Relaxed structures from a DFT study of a vacancy of Se in free-standing monolayer SnSe (puckered)

They can include metastable forms and reference structures, such as a clean host or a free molecule. Learned potentials proposed many of the starting structures, and made any amorphous part.

A slab (Se49Sn50, charge -2), relaxed in r2SCAN+rVV10:
99
Lattice="20.8404 0 0 0 22.4615 0 0 0 19" pbc="T T F"
Sn 16.66 0.056 7.946
Sn 16.673 13.472 7.95
Sn 12.53 17.948 7.926
Sn 8.369 17.957 7.928
Sn 20.835 18.026 7.914
Sn 12.507 0.067 7.993
Sn 16.687 4.588 8.019
Sn 12.435 9.046 8.019
Sn 16.681 9.026 8.001
Sn 0.012 13.523 7.991
Sn 4.159 13.548 8.018
Sn 8.291 13.542 7.993
Sn 12.477 13.494 7.957
Sn 16.693 18.045 7.982
Sn 4.169 18.057 8.005
Sn 4.216 22.436 8.041
Sn 8.358 22.455 8.032
Sn 0.094 4.311 8.136
Sn 12.49 4.562 8.055
Sn 0.023 8.97 8.075
Sn 4.121 8.969 8.132
Sn 8.237 8.969 8.082
Se 2.153 20.559 8.078
Se 18.716 20.618 8.069
Sn 0.025 0.025 8.157
Sn 8.25 4.528 8.158
Se 14.553 7.207 8.242
Se 10.4 11.637 8.205
Se 14.599 11.59 8.197
Se 18.783 11.638 8.23
Se 10.496 16.042 8.155
Se 6.296 16.112 8.168
Se 14.635 16.131 8.188
Se 18.738 16.138 8.153
Se 2.07 16.169 8.185
Se 6.36 20.526 8.191
Se 10.462 20.637 8.214
Se 14.569 20.647 8.177
Se 10.394 2.706 8.297
Se 14.589 2.712 8.254
Se 18.719 2.688 8.287
Se 10.344 7.137 8.319
Se 18.778 7.145 8.298
Se 2.089 11.666 8.28
Se 6.207 11.663 8.286
Se 6.187 2.621 8.432
Sn 3.936 4.249 8.403
Se 2.083 7.11 8.425
Se 6.169 7.078 8.392
Se 1.918 2.347 8.859
Se 16.666 0.363 10.605
Se 8.34 13.914 10.631
Se 12.544 13.861 10.607
Se 16.685 13.892 10.599
Se 20.828 13.946 10.637
Se 4.234 18.304 10.65
Se 8.451 18.261 10.57
Se 12.558 18.349 10.577
Se 20.787 18.41 10.551
Se 4.315 0.07 10.704
Se 8.405 0.359 10.701
Se 12.524 0.432 10.653
Se 12.496 4.943 10.712
Se 16.624 4.97 10.673
Se -0.002 9.443 10.72
Se 12.461 9.442 10.665
Se 16.673 9.425 10.652
Se 8.295 9.452 10.717
Se 4.141 13.995 10.663
Se 16.713 18.446 10.652
Sn 18.833 20.365 10.705
Se 8.304 4.887 10.815
Se 20.761 4.875 10.771
Se 4.146 9.443 10.776
Sn 14.595 15.743 10.845
Sn 10.387 15.777 10.836
Sn 18.754 15.824 10.821
Sn 14.621 20.278 10.845
Sn 1.904 20.579 10.751
Sn 10.439 2.274 10.944
Sn 14.655 2.258 10.903
Sn 18.831 2.263 10.95
Sn 14.583 6.84 10.908
Sn 2.066 11.316 10.944
Sn 6.23 11.329 10.949
Sn 14.56 11.293 10.866
Sn 18.742 11.296 10.899
Sn 10.37 11.355 10.877
Sn 2.06 15.864 10.854
Sn 6.183 15.949 10.855
Sn 10.444 20.15 10.867
Sn 6.176 20.273 10.888
Sn 0.694 0.953 10.97
Se 4.121 4.862 10.988
Sn 10.39 6.771 10.98
Sn 18.743 6.769 10.964
Sn 6.208 2.049 11.054
Sn 2.013 6.699 11.086
Sn 6.181 6.728 11.063

A slab (Se49Sn50, charge +2), relaxed in HSE06:
99
Lattice="20.9809 0 0 0 22.5508 0 0 0 19" pbc="T T F"
Sn 8.409 4.534 8.026
Sn 12.565 4.533 8.026
Sn 20.979 4.559 8.024
Sn 4.173 9.049 7.993
Sn 8.363 8.999 8.015
Sn 12.612 8.999 8.016
Sn -0.001 9.057 8.011
Sn 16.804 9.05 7.994
Sn 4.197 13.547 8.02
Sn 8.402 13.544 8.036
Sn 12.574 13.544 8.037
Sn 16.779 13.548 8.023
Sn 20.978 13.537 8.015
Sn 8.381 0.004 8.056
Sn 12.593 0.004 8.056
Sn 4.169 0.134 8.112
Sn 16.804 0.133 8.117
Sn 4.184 4.492 8.067
Sn 16.79 4.494 8.067
Sn 20.977 18.031 8.063
Sn 4.167 18.077 8.074
Sn 8.38 18.122 8.069
Sn 12.593 18.121 8.071
Sn 16.807 18.075 8.074
Se 6.228 7.081 8.198
Se 14.749 7.079 8.197
Se 2.11 7.176 8.228
Se 10.488 7.162 8.2
Se 18.866 7.178 8.227
Se 10.489 11.602 8.216
Se 2.096 11.662 8.222
Se 6.326 11.687 8.223
Se 14.649 11.688 8.224
Se 18.879 11.661 8.223
Se 1.967 2.567 8.257
Se 19.009 2.565 8.256
Se 6.29 2.667 8.266
Se 10.488 2.656 8.281
Se 14.687 2.668 8.265
Se 2.097 16.176 8.271
Se 6.246 16.231 8.258
Se 14.729 16.23 8.26
Se 18.876 16.174 8.271
Se 10.486 16.268 8.274
Se 6.227 20.749 8.311
Se 10.488 20.677 8.279
Se 14.746 20.748 8.313
Se 1.905 20.963 8.345
Se 19.067 20.96 8.349
Sn 20.975 0.121 9.256
Se 8.399 0.388 10.731
Se 12.577 0.389 10.731
Se -0.002 5.018 10.696
Se 8.392 4.962 10.701
Se 12.582 4.962 10.701
Se 8.339 9.336 10.705
Se 12.638 9.334 10.706
Se -0.002 9.396 10.692
Se 4.208 9.448 10.666
Se 16.768 9.448 10.666
Se 4.211 13.886 10.701
Se 8.407 13.942 10.71
Se 12.567 13.942 10.711
Se 16.765 13.886 10.705
Se 20.978 13.901 10.697
Se 20.978 18.386 10.748
Se 8.345 18.47 10.749
Se 4.197 0.548 10.79
Se 16.778 0.549 10.795
Se 4.065 4.778 10.761
Se 16.914 4.778 10.761
Se 4.097 18.519 10.752
Se 12.627 18.468 10.75
Se 16.875 18.516 10.752
Sn 10.487 2.253 10.949
Sn 2.295 2.579 10.935
Sn 18.682 2.578 10.934
Sn 10.487 6.835 10.89
Sn 14.602 6.848 10.858
Sn 2.062 6.876 10.906
Sn 6.375 6.851 10.858
Sn 18.917 6.878 10.905
Sn 10.489 11.21 10.869
Sn 2.103 11.306 10.894
Sn 6.262 11.322 10.896
Sn 14.714 11.321 10.897
Sn 18.874 11.305 10.896
Sn 2.094 15.758 10.94
Sn 6.303 15.78 10.92
Sn 10.486 15.849 10.935
Sn 14.672 15.779 10.923
Sn 18.882 15.757 10.941
Sn 6.362 2.321 10.954
Sn 14.613 2.322 10.955
Sn 2.052 20.289 11.001
Sn 10.485 20.316 10.958
Sn 18.922 20.283 11.007
Sn 6.291 20.375 10.973
Sn 14.68 20.372 10.975

A slab (Se49Sn50, charge +2), relaxed in HSE06:
99
Lattice="20.9809 0 0 0 22.5508 0 0 0 19" pbc="T T F"
Sn 8.417 4.525 8.021
Sn 12.571 4.53 8.026
Sn 0.01 4.551 8.027
Sn 4.183 9.041 7.99
Sn 8.376 9 8.015
Sn 12.626 8.987 8.007
Sn 16.814 9.042 7.989
Sn 0.005 9.05 8.007
Sn 0.005 13.531 8.007
Sn 4.203 13.541 8.017
Sn 8.411 13.534 8.028
Sn 12.585 13.54 8.03
Sn 16.787 13.543 8.015
Sn 8.384 -0.001 8.051
Sn 4.168 0.129 8.109
Sn 16.806 0.122 8.115
Sn 4.197 4.498 8.065
Sn 16.804 4.474 8.07
Sn 0.002 18.029 8.062
Sn 4.172 18.07 8.062
Sn 8.383 18.116 8.063
Sn 12.597 18.113 8.063
Sn 16.813 18.068 8.07
Sn 12.598 22.545 8.052
Se 6.243 7.081 8.2
Se 14.766 7.064 8.186
Se 2.117 7.167 8.225
Se 10.499 7.157 8.196
Se 18.875 7.172 8.224
Se 10.501 11.595 8.208
Se 2.104 11.655 8.217
Se 6.333 11.679 8.214
Se 14.659 11.684 8.218
Se 18.887 11.656 8.214
Se 19.04 2.532 8.26
Se 1.992 2.577 8.263
Se 10.497 2.649 8.278
Se 6.299 2.662 8.263
Se 14.693 2.664 8.262
Se 2.103 16.171 8.265
Se 6.251 16.223 8.254
Se 14.734 16.223 8.25
Se 18.885 16.17 8.267
Se 10.49 16.26 8.265
Se 6.23 20.745 8.307
Se 10.492 20.669 8.27
Se 14.751 20.737 8.312
Se 1.896 20.972 8.343
Se 19.061 20.942 8.354
Sn 20.949 0.123 9.256
Se 8.407 0.379 10.727
Se 12.584 0.381 10.726
Se 0.007 5.013 10.699
Se 8.404 4.956 10.696
Se 12.591 4.959 10.7
Se 8.354 9.338 10.705
Se 12.655 9.322 10.698
Se 0.003 9.391 10.688
Se 4.215 9.44 10.663
Se 16.777 9.444 10.661
Se 0.006 13.896 10.689
Se 4.218 13.878 10.698
Se 8.416 13.929 10.703
Se 12.574 13.939 10.704
Se 16.771 13.881 10.697
Se 0.004 18.381 10.748
Se 4.1 18.517 10.739
Se 8.351 18.464 10.742
Se 12.629 18.457 10.743
Se 4.206 0.546 10.788
Se 16.781 0.539 10.793
Se 4.084 4.786 10.763
Se 16.933 4.757 10.759
Sn 14.608 6.846 10.848
Se 16.873 18.498 10.751
Sn 10.494 2.243 10.946
Sn 2.315 2.584 10.939
Sn 18.695 2.56 10.94
Sn 6.386 6.843 10.86
Sn 10.495 6.831 10.886
Sn 2.072 6.876 10.904
Sn 18.926 6.87 10.902
Sn 10.501 11.206 10.861
Sn 2.109 11.298 10.891
Sn 6.269 11.319 10.889
Sn 14.724 11.316 10.892
Sn 18.881 11.302 10.887
Sn 2.1 15.754 10.935
Sn 6.31 15.769 10.916
Sn 10.494 15.842 10.927
Sn 14.68 15.776 10.914
Sn 18.888 15.75 10.937
Sn 10.49 20.309 10.95
Sn 6.372 2.315 10.95
Sn 14.62 2.314 10.952
Sn 2.055 20.289 10.995
Sn 18.919 20.266 11.011
Sn 6.295 20.368 10.968
Sn 14.683 20.359 10.973

A slab (Se49Sn50, charge +1, net moment 1 μB), relaxed in HSE06:
99
Lattice="20.9809 0 0 0 22.5508 0 0 0 19" pbc="T T F"
Sn 0.002 4.588 7.984
Sn 4.212 4.553 8.043
Sn 16.773 4.553 8.044
Sn 8.393 0.014 8.08
Sn 12.593 0.014 8.08
Sn 4.189 0.08 8.059
Sn 16.795 0.08 8.059
Sn 8.413 4.562 8.06
Sn 12.572 4.562 8.061
Sn 0.002 9.094 8.065
Sn 4.195 9.089 8.071
Sn 8.386 9.068 8.125
Sn 12.598 9.068 8.125
Sn 16.789 9.089 8.071
Sn 0.002 13.573 8.097
Sn 4.204 13.579 8.114
Sn 16.781 13.579 8.114
Sn 0.002 18.043 8.067
Sn 4.193 18.085 8.144
Sn 8.392 18.096 8.13
Sn 12.592 18.096 8.13
Sn 16.792 18.085 8.144
Se 2.077 2.68 8.162
Se 6.314 2.691 8.247
Se 14.671 2.691 8.247
Se 18.908 2.68 8.162
Se 2.116 7.213 8.242
Se 18.868 7.213 8.242
Sn 8.402 13.572 8.152
Sn 12.582 13.572 8.152
Se 2.041 20.776 8.243
Se 18.943 20.776 8.243
Se 10.492 2.685 8.293
Se 6.262 7.152 8.273
Se 10.492 7.212 8.283
Se 14.723 7.152 8.273
Se 10.492 11.633 8.336
Se 2.101 11.694 8.291
Se 6.32 11.711 8.318
Se 14.665 11.711 8.318
Se 18.883 11.694 8.291
Se 2.11 16.192 8.308
Se 6.284 16.205 8.326
Se 10.492 16.242 8.349
Se 14.7 16.205 8.326
Se 18.875 16.192 8.308
Se 6.262 20.737 8.319
Se 10.492 20.684 8.302
Se 14.723 20.737 8.319
Sn 0.002 22.535 8.842
Se 8.407 0.413 10.745
Se 12.578 0.413 10.745
Se 4.189 0.539 10.725
Se 16.796 0.539 10.725
Se 0.002 5.003 10.66
Se 8.393 4.962 10.738
Se 12.592 4.962 10.739
Se 0.002 9.418 10.744
Se 4.198 9.456 10.744
Se 16.787 9.456 10.744
Se 0.002 18.438 10.737
Sn 2.274 2.548 10.821
Sn 18.711 2.547 10.821
Se 4.089 4.809 10.755
Se 16.896 4.808 10.755
Se 8.352 9.38 10.811
Se 12.632 9.38 10.811
Se 0.002 13.94 10.767
Se 4.198 13.933 10.788
Se 16.786 13.933 10.788
Se 8.404 13.954 10.818
Se 12.58 13.954 10.818
Se 4.149 18.494 10.809
Se 8.366 18.481 10.799
Se 12.619 18.481 10.799
Se 16.836 18.494 10.809
Sn 6.348 2.324 10.922
Sn 14.637 2.324 10.922
Sn 6.342 6.824 10.918
Sn 14.643 6.825 10.919
Sn 2.07 6.858 10.907
Sn 18.915 6.858 10.907
Sn 2.023 20.374 10.91
Sn 18.962 20.374 10.91
Sn 10.492 2.276 10.958
Sn 10.492 6.836 10.953
Sn 2.099 11.322 10.958
Sn 6.271 11.327 10.985
Sn 10.492 11.258 10.991
Sn 14.714 11.327 10.985
Sn 18.886 11.322 10.958
Sn 2.098 15.814 10.98
Sn 6.288 15.828 10.993
Sn 10.492 15.837 11.016
Sn 14.696 15.828 10.993
Sn 18.887 15.815 10.98
Sn 6.278 20.349 10.988
Sn 10.492 20.342 10.978
Sn 14.707 20.349 10.988

A slab (Se49Sn50, charge +1, net moment 1 μB), relaxed in HSE06:
99
Lattice="20.9809 0 0 0 22.5508 0 0 0 19" pbc="T T F"
Sn 4.222 0.005 7.936
Sn 0.008 4.587 7.943
Se 2.111 2.699 7.998
Sn 8.397 4.516 8.038
Sn 4.227 4.56 7.982
Sn 4.219 9.065 8.043
Sn 8.407 0.017 8.067
Sn 12.606 0.011 8.107
Sn 16.816 0.089 8.139
Sn 16.773 4.54 8.072
Sn 12.563 4.553 8.08
Sn 12.591 9.02 8.136
Sn 0.015 9.069 8.055
Sn 8.382 9.052 8.102
Sn 16.802 9.055 8.103
Sn -0.001 13.546 8.095
Sn 16.78 13.55 8.135
Sn 4.212 13.554 8.087
Sn 8.434 13.554 8.144
Sn 4.208 18.038 8.092
Sn 20.961 18.016 8.067
Sn 8.418 18.074 8.122
Se 2.065 20.699 8.137
Se 6.291 2.642 8.178
Se 18.923 2.653 8.176
Se 2.121 7.199 8.207
Sn 12.611 13.551 8.159
Sn 12.616 18.115 8.164
Sn 16.815 18.092 8.174
Se 10.495 2.653 8.284
Se 14.671 2.689 8.294
Se 14.726 7.117 8.286
Se 6.296 7.167 8.268
Se 10.478 7.171 8.288
Se 18.887 7.178 8.259
Se 10.542 11.642 8.339
Se 2.106 11.676 8.275
Se 6.337 11.702 8.297
Se 14.672 11.663 8.35
Se 18.876 11.675 8.303
Se 2.104 16.179 8.287
Se 6.307 16.178 8.316
Se 18.862 16.153 8.325
Se 6.287 20.704 8.268
Se 10.501 20.687 8.314
Sn 0.123 0.09 8.445
Se 10.521 16.232 8.361
Se 14.736 16.246 8.368
Se 14.739 20.726 8.358
Se 18.996 20.846 8.427
Sn 1.797 1.963 10.547
Se 4.096 0.448 10.6
Se 0.071 4.917 10.626
Se 8.35 0.421 10.73
Se 4.142 4.831 10.66
Se 8.344 4.872 10.714
Se 0.016 9.406 10.73
Se 4.214 9.424 10.717
Se 0.016 18.4 10.736
Se 12.57 0.402 10.772
Se 16.776 0.55 10.797
Sn 18.692 2.57 10.848
Se 16.925 4.789 10.779
Se 12.553 4.958 10.758
Se 12.64 9.317 10.828
Se 8.392 9.414 10.779
Se 16.808 9.409 10.775
Se 0.015 13.914 10.767
Se 4.209 13.914 10.759
Se 8.427 13.927 10.816
Se 16.783 13.908 10.808
Se 12.609 13.958 10.826
Se 4.149 18.488 10.761
Se 8.361 18.481 10.788
Se 12.612 18.495 10.835
Sn 2.087 20.329 10.825
Sn 6.222 2.322 10.85
Sn 6.224 6.718 10.927
Sn 2.126 6.793 10.872
Sn 18.982 6.781 10.917
Sn 14.563 6.864 10.936
Sn 2.116 11.288 10.942
Se 16.854 18.5 10.852
Sn 6.287 20.357 10.942
Sn 10.443 2.269 10.952
Sn 14.613 2.325 10.97
Sn 10.409 6.782 10.953
Sn 10.487 11.246 10.997
Sn 6.285 11.301 10.965
Sn 14.729 11.268 11.011
Sn 18.904 11.286 10.971
Sn 2.104 15.788 10.963
Sn 6.31 15.781 10.981
Sn 10.515 15.827 11.023
Sn 14.707 15.806 11.03
Sn 18.899 15.779 10.993
Sn 10.478 20.352 10.99
Sn 14.689 20.374 11.024
Sn 18.94 20.279 11.064

A slab (Se49Sn50), relaxed in HSE06:
99
Lattice="20.9809 0 0 0 22.5508 0 0 0 19" pbc="T T F"
Sn 20.969 4.549 7.955
Sn 4.165 22.531 8.022
Sn 16.787 22.532 8.021
Sn 8.371 0.014 8.129
Sn 12.58 0.013 8.128
Se 2.076 2.659 8.132
Se 18.874 2.661 8.127
Sn 4.204 4.544 8.084
Sn 8.383 4.516 8.126
Sn 12.572 4.518 8.129
Sn 16.749 4.546 8.088
Sn 4.195 9.039 8.13
Sn 16.759 9.041 8.134
Sn 20.966 9.05 8.107
Sn 4.197 13.544 8.145
Sn 20.966 13.542 8.129
Sn 20.967 18.018 8.051
Sn 20.969 0.197 8.164
Sn 8.389 9.027 8.171
Sn 12.566 9.027 8.175
Sn 16.756 13.545 8.152
Sn 8.382 13.563 8.192
Sn 12.574 13.563 8.195
Sn 4.164 18.082 8.154
Sn 8.377 18.081 8.177
Sn 12.576 18.083 8.18
Sn 16.789 18.082 8.158
Se 2.023 20.743 8.231
Se 18.93 20.744 8.229
Se 6.271 2.648 8.266
Se 10.478 2.635 8.311
Se 14.683 2.649 8.266
Se 6.286 7.15 8.333
Se 14.669 7.149 8.335
Se 2.087 7.17 8.273
Se 18.864 7.173 8.275
Se 2.094 11.672 8.318
Se 18.858 11.671 8.32
Se 2.097 16.162 8.3
Se 18.854 16.162 8.303
Se 6.268 20.68 8.313
Se 10.478 20.695 8.336
Se 14.685 20.68 8.313
Se 10.478 7.137 8.356
Se 6.302 11.668 8.357
Se 10.479 11.689 8.374
Se 14.652 11.669 8.364
Se 6.261 16.218 8.36
Se 10.477 16.205 8.385
Se 14.695 16.219 8.364
Se 20.967 4.846 10.636
Se 4.07 0.401 10.678
Se 16.88 0.399 10.678
Sn 19.239 1.938 10.663
Sn 1.716 1.951 10.672
Se 4.152 4.852 10.75
Se 20.968 18.411 10.702
Se 8.345 0.409 10.785
Se 12.609 0.41 10.784
Se 8.36 4.862 10.797
Se 12.593 4.863 10.799
Se 16.804 4.852 10.754
Se 4.178 9.396 10.797
Se 8.384 9.399 10.835
Se 12.57 9.397 10.839
Se 16.776 9.397 10.802
Se 20.969 9.406 10.773
Se 4.182 13.927 10.809
Se 16.773 13.927 10.815
Se 20.968 13.919 10.791
Se 4.112 18.491 10.824
Se 8.355 18.483 10.839
Se 12.596 18.481 10.842
Se 16.842 18.494 10.828
Sn 6.191 2.271 10.926
Sn 14.759 2.273 10.927
Sn 2.057 6.726 10.926
Sn 18.896 6.727 10.928
Se 8.369 13.953 10.855
Se 12.584 13.957 10.859
Sn 2.032 20.357 10.877
Sn 18.924 20.359 10.873
Sn 10.476 2.26 10.976
Sn 6.238 6.724 10.995
Sn 10.475 6.729 11.013
Sn 14.716 6.723 10.998
Sn 2.084 11.277 10.982
Sn 6.275 11.269 11.017
Sn 10.476 11.269 11.036
Sn 14.678 11.266 11.023
Sn 18.873 11.277 10.984
Sn 2.076 15.806 10.971
Sn 6.263 15.813 11.02
Sn 10.476 15.824 11.045
Sn 14.691 15.816 11.024
Sn 18.881 15.805 10.974
Sn 6.249 20.355 10.984
Sn 10.475 20.351 11.007
Sn 14.703 20.356 10.984

A slab (Se49Sn50), relaxed in HSE06:
99
Lattice="20.9809 0 0 0 22.5508 0 0 0 19" pbc="T T F"
Sn 20.934 18.08 8.018
Se 2.189 20.592 7.958
Sn 4.289 22.533 7.968
Sn 8.409 0.032 8.123
Sn 12.597 0.053 8.13
Sn 16.815 0.113 8.124
Sn 0.033 4.497 8.063
Sn 4.168 4.52 8.117
Sn 8.37 4.553 8.126
Sn 0.008 9.05 8.138
Sn 4.189 9.08 8.124
Sn 4.165 13.616 8.133
Sn 20.966 13.572 8.118
Sn 4.242 18.025 8.128
Sn 8.466 18.02 8.116
Sn 0.22 0.006 8.194
Se 2.106 2.609 8.216
Sn 12.55 4.618 8.159
Sn 16.786 4.571 8.182
Sn 16.823 9.004 8.16
Sn 8.341 9.112 8.16
Sn 12.557 9.073 8.214
Sn 12.645 13.507 8.155
Sn 16.791 13.549 8.158
Sn 8.398 13.588 8.185
Sn 12.623 18.106 8.167
Sn 16.804 18.139 8.169
Se 18.943 2.621 8.259
Se 6.271 2.659 8.251
Se 10.477 2.701 8.331
Se 14.636 2.751 8.341
Se 14.764 7.09 8.343
Se 2.115 7.202 8.305
Se 6.279 7.203 8.343
Se 10.604 11.589 8.321
Se 2.088 11.709 8.325
Se 18.883 11.688 8.331
Se 6.271 11.764 8.335
Se 6.404 16.085 8.284
Se 2.073 16.24 8.271
Se 18.851 16.201 8.304
Se 6.333 20.677 8.295
Se 10.503 20.719 8.32
Se 14.712 20.755 8.345
Se 18.933 20.829 8.323
Se 18.917 7.145 8.353
Se 10.425 7.233 8.358
Se 14.717 11.638 8.376
Se 10.557 16.188 8.354
Se 14.732 16.259 8.357
Se 4.121 0.34 10.644
Sn 1.878 20.678 10.596
Sn 1.66 1.603 10.684
Se 0.08 4.889 10.733
Se 20.965 18.542 10.661
Se 8.35 0.437 10.782
Se 12.55 0.425 10.794
Se 16.734 0.544 10.79
Se 4.18 4.889 10.776
Se 8.322 4.889 10.796
Se 12.507 5.024 10.832
Se 0.012 9.436 10.804
Se 16.835 9.417 10.822
Se 4.181 9.466 10.788
Se 8.335 9.539 10.824
Se 8.529 13.812 10.847
Se 12.655 13.948 10.813
Se 4.141 14.042 10.795
Se 16.801 13.956 10.821
Se 20.967 13.97 10.774
Se 4.312 18.284 10.79
Se 8.425 18.44 10.777
Se 12.61 18.499 10.831
Se 16.821 18.534 10.843
Sn 6.199 2.292 10.91
Sn 18.709 2.527 10.92
Se 16.963 4.727 10.884
Se 12.698 9.279 10.891
Sn 10.427 2.297 10.992
Sn 14.604 2.336 11.001
Sn 18.992 6.718 11.013
Sn 2.116 6.785 10.968
Sn 6.214 6.768 11.003
Sn 10.375 6.824 11.018
Sn 14.505 6.982 11.001
Sn 14.732 11.241 11.042
Sn 2.08 11.327 10.989
Sn 18.904 11.317 11
Sn 6.231 11.381 11.003
Sn 10.355 11.462 10.99
Sn 10.535 15.765 11.02
Sn 14.719 15.84 11.016
Sn 18.884 15.849 10.971
Sn 2.043 15.896 10.951
Sn 6.158 15.996 10.967
Sn 6.295 20.243 10.965
Sn 10.494 20.351 10.988
Sn 14.683 20.388 11.009
Sn 18.917 20.384 10.951

A slab (Se49Sn50), relaxed in HSE06:
99
Lattice="20.9809 0 0 0 22.5508 0 0 0 19" pbc="T T F"
Sn 8.509 4.608 7.946
Sn 4.393 4.666 7.931
Sn 4.084 9.005 7.926
Sn 16.841 9.004 7.918
Sn 8.568 9.225 7.921
Sn 12.663 9.159 7.923
Sn 12.586 13.462 7.946
Sn 4.139 13.641 7.948
Sn 8.235 13.745 7.937
Sn 8.426 0.011 7.995
Sn 12.636 0.03 8.016
Sn 12.626 4.564 7.955
Sn 16.731 4.624 7.995
Sn 20.957 9.024 7.958
Se 10.411 11.51 8.041
Sn 0.002 13.59 7.967
Sn 16.844 13.586 7.974
Sn 8.405 17.987 7.961
Sn 16.753 18.028 8.027
Sn 12.585 18.107 7.993
Sn 4.056 18.296 8.039
Sn 16.869 0.096 8.086
Sn -0.001 4.161 8.087
Se 6.053 6.928 8.081
Se 10.534 7.306 8.104
Se 2.075 11.7 8.135
Se 14.734 11.699 8.108
Se 6.222 11.791 8.1
Se 6.415 16.048 8.129
Se 14.671 16.156 8.15
Sn 20.927 18.206 8.08
Sn 4.167 22.511 8.055
Se 10.532 2.69 8.191
Se 14.659 2.688 8.224
Se 6.412 2.773 8.154
Se 18.907 7.113 8.156
Se 2.043 7.159 8.161
Se 14.702 7.226 8.163
Se 18.905 11.707 8.166
Se 10.563 16.186 8.159
Se 18.863 16.217 8.226
Se 1.998 16.336 8.195
Se 2.274 20.505 8.25
Se 6.333 20.707 8.24
Se 10.521 20.696 8.191
Se 18.7 2.712 8.317
Se 14.736 20.73 8.259
Se 19.145 21.076 8.535
Se 1.352 1.756 8.63
Sn 20.705 0.151 10.118
Se 8.449 0.443 10.648
Se 3.909 4.588 10.577
Se 12.584 5.018 10.606
Se 8.467 5.075 10.609
Se 8.19 9.309 10.579
Se 0.009 9.415 10.625
Se 16.832 9.423 10.581
Se 4.168 9.461 10.575
Se 12.619 9.499 10.597
Se 8.481 13.84 10.603
Se 12.548 13.779 10.612
Se 20.978 13.95 10.636
Se 4.133 14.003 10.617
Se 8.457 18.372 10.637
Se 12.589 0.417 10.684
Se 4.347 0.479 10.716
Se 16.704 0.475 10.746
Se 20.928 4.88 10.689
Se 16.713 4.991 10.657
Sn 6.453 6.969 10.74
Sn 10.482 11.407 10.709
Se 16.775 13.928 10.655
Se 4.364 18.248 10.699
Se 16.729 18.402 10.696
Se 12.604 18.45 10.663
Sn 6.426 2.354 10.826
Sn 2.008 6.699 10.819
Sn 18.853 6.787 10.831
Sn 10.583 6.931 10.784
Sn 14.684 6.897 10.836
Sn 2.077 11.324 10.797
Sn 14.74 11.302 10.787
Sn 18.917 11.288 10.827
Sn 6.194 11.367 10.751
Sn 10.445 15.736 10.819
Sn 14.654 15.726 10.809
Sn 2.076 15.882 10.848
Sn 6.193 15.955 10.802
Se 20.916 18.507 10.774
Sn 10.533 2.308 10.854
Sn 14.653 2.351 10.898
Sn 18.887 15.788 10.878
Sn 6.329 20.188 10.893
Sn 10.498 20.301 10.852
Sn 14.636 20.346 10.905
Sn 1.841 20.592 10.89
Sn 18.798 2.265 10.993
Sn 2.362 2.345 11.08
Sn 18.77 20.198 11.082

A slab (Se49Sn50, charge -1, net moment 1 μB), relaxed in HSE06:
99
Lattice="20.9809 0 0 0 22.5508 0 0 0 19" pbc="T T F"
Sn 0.057 4.088 7.8
Se 18.681 2.713 7.938
Sn 16.681 4.651 7.911
Sn 20.953 18.078 7.9
Sn 16.843 18.217 7.945
Sn 4.222 22.375 7.901
Sn 16.766 22.454 7.856
Sn 12.536 0.078 7.997
Se 1.196 1.502 7.982
Sn 12.501 4.588 8.033
Sn 0.056 9.028 8.007
Sn 16.824 9.014 7.994
Sn 16.764 13.543 7.986
Sn 20.973 13.568 7.99
Sn 8.419 17.94 8.032
Sn 12.597 17.978 8.006
Sn 4.128 18.168 7.992
Se 2.283 20.427 8.011
Se 18.757 20.567 8.026
Sn 8.374 0.037 8.06
Se 14.61 2.74 8.122
Se 18.942 7.133 8.095
Sn 4.182 9.054 8.133
Sn 8.317 9.066 8.135
Sn 12.52 9.096 8.109
Sn 12.615 13.539 8.073
Sn 4.199 13.59 8.052
Sn 8.368 13.596 8.134
Se 2.083 16.214 8.143
Se 18.851 16.225 8.12
Se 14.593 20.687 8.149
Se 10.403 2.717 8.247
Sn 8.25 4.636 8.196
Se 14.657 7.2 8.193
Se 14.711 11.63 8.225
Se 2.095 11.709 8.216
Se 18.875 11.689 8.162
Se 6.391 16.07 8.229
Se 14.648 16.156 8.179
Se 6.385 20.588 8.167
Se 10.452 20.757 8.198
Se 2.142 7.195 8.299
Se 10.421 7.204 8.32
Se 6.276 11.713 8.304
Se 10.516 11.65 8.266
Se 10.526 16.078 8.269
Se 6.143 2.767 8.407
Se 6.249 7.161 8.406
Sn 3.825 4.228 8.732
Sn 0.071 0.311 10.075
Sn 2.296 2.175 10.403
Se 0.095 4.727 10.437
Se 16.753 0.434 10.519
Se 4.25 0.207 10.581
Sn 18.793 2.295 10.559
Se 16.822 4.886 10.604
Se 16.793 13.961 10.641
Se 20.947 13.975 10.643
Se 16.75 18.454 10.637
Se 20.945 18.462 10.563
Sn 2.065 20.33 10.646
Se 8.387 0.402 10.731
Se 12.576 0.444 10.657
Se 12.574 4.943 10.708
Sn 19.014 6.642 10.722
Se 16.849 9.352 10.659
Se 20.957 9.476 10.664
Se 12.64 13.871 10.748
Se 4.154 13.987 10.712
Se 4.234 18.372 10.691
Se 8.45 18.384 10.692
Se 12.577 18.453 10.666
Sn 18.852 20.341 10.658
Sn 14.671 2.316 10.769
Sn 14.701 6.817 10.838
Se 12.633 9.405 10.772
Se 4.147 9.469 10.796
Se 8.389 9.515 10.788
Sn 18.873 11.311 10.827
Se 8.428 13.884 10.813
Sn 14.706 15.822 10.824
Sn 2.062 15.872 10.809
Sn 18.861 15.86 10.785
Sn 6.323 20.233 10.837
Sn 14.652 20.33 10.811
Sn 10.472 2.324 10.892
Se 8.362 4.94 10.859
Sn 14.743 11.241 10.884
Sn 2.054 11.354 10.882
Sn 10.517 11.366 10.921
Sn 10.531 15.733 10.936
Sn 6.282 15.839 10.876
Sn 10.494 20.307 10.854
Sn 6.255 2.144 11.001
Sn 2.011 6.815 10.959
Sn 10.469 6.796 10.976
Sn 6.276 11.355 10.965
Sn 6.327 6.959 11.087
Se 4.239 5.179 11.2
